Relaxed crystal structures

Ta3W (Fm-3m), relaxed in r2SCAN:
{"group": "Fm-3m", "cell": {"a": 6.526}, "sites": [["Ta", "4a", 0, 0, 0], ["Ta", "8c", 0.25, 0.25, 0.25], ["W", "4b", 0.5, 0.5, 0.5]]}

Ta2WOs (Fm-3m), relaxed in r2SCAN:
{"group": "Fm-3m", "cell": {"a": 6.391}, "sites": [["Ta", "8c", 0.25, 0.25, 0.25], ["W", "4a", 0, 0, 0], ["Os", "4b", 0.5, 0.5, 0.5]]}

Ta2WRu (Fm-3m), relaxed in r2SCAN:
{"group": "Fm-3m", "cell": {"a": 6.378}, "sites": [["Ta", "8c", 0.25, 0.25, 0.25], ["W", "4a", 0, 0, 0], ["Ru", "4b", 0.5, 0.5, 0.5]]}

TaWMo (Fmm2), relaxed in r2SCAN:
{"group": "Fmm2", "cell": {"a": 3.195, "b": 4.571, "c": 13.476}, "sites": [["Ta", "4a", 0, 0, 0], ["W", "4a", 0, 0, 0.3303], ["Mo", "4a", 0, 0, 0.6688]]}

Ta2WRe (Fm-3m), relaxed in r2SCAN:
{"group": "Fm-3m", "cell": {"a": 6.411}, "sites": [["Ta", "8c", 0.25, 0.25, 0.25], ["W", "4a", 0, 0, 0], ["Re", "4b", 0.5, 0.5, 0.5]]}

TaW (Cmmm), relaxed in r2SCAN:
{"group": "Cmmm", "cell": {"a": 3.226, "b": 4.607, "c": 4.518}, "sites": [["Ta", "2a", 0, 0, 0], ["W", "2c", 0.5, 0, 0.5]]}

Ta4W3 (I4/mmm), relaxed in r2SCAN:
{"group": "I4/mmm", "cell": {"a": 3.223, "c": 22.924}, "sites": [["Ta", "4e", 0, 0, 0.1454], ["Ta", "4e", 0, 0, 0.4304], ["W", "2a", 0, 0, 0], ["W", "4e", 0, 0, 0.2834]]}

Ta5W (C2/m), relaxed in r2SCAN:
{"group": "C2/m", "cell": {"a": 10.4, "b": 3.258, "c": 6.586, "beta": 108.39}, "sites": [["Ta", "2a", 0, 0, 0], ["Ta", "4i", 0.3353, 0, 0.1734], ["Ta", "4i", 0.3394, 0, 0.6632], ["W", "2c", 0, 0, 0.5]]}

TaNbW (Fmm2), relaxed in r2SCAN:
{"group": "Fmm2", "cell": {"a": 3.236, "b": 4.655, "c": 13.7}, "sites": [["Ta", "4a", 0, 0, 0], ["Nb", "4a", 0, 0, 0.3259], ["W", "4a", 0, 0, 0.6622]]}

Ta3WB4 (Amm2), relaxed in r2SCAN:
{"group": "Amm2", "cell": {"a": 6.276, "b": 3.251, "c": 8.613}, "sites": [["Ta", "2a", 0, 0, 0], ["Ta", "4c", 0.2525, 0, 0.2915], ["W", "2b", 0.5, 0, 1.001], ["B", "2a", 0, 0, 0.7062], ["B", "2b", 0.5, 0, 0.7046], ["B", "4c", 0.2516, 0, 0.5844]]}

TaW2 (Fmmm), relaxed in r2SCAN:
{"group": "Fmmm", "cell": {"a": 3.198, "b": 4.565, "c": 13.542}, "sites": [["Ta", "4a", 0, 0, 0], ["W", "8i", 0, 0, 0.3308]]}
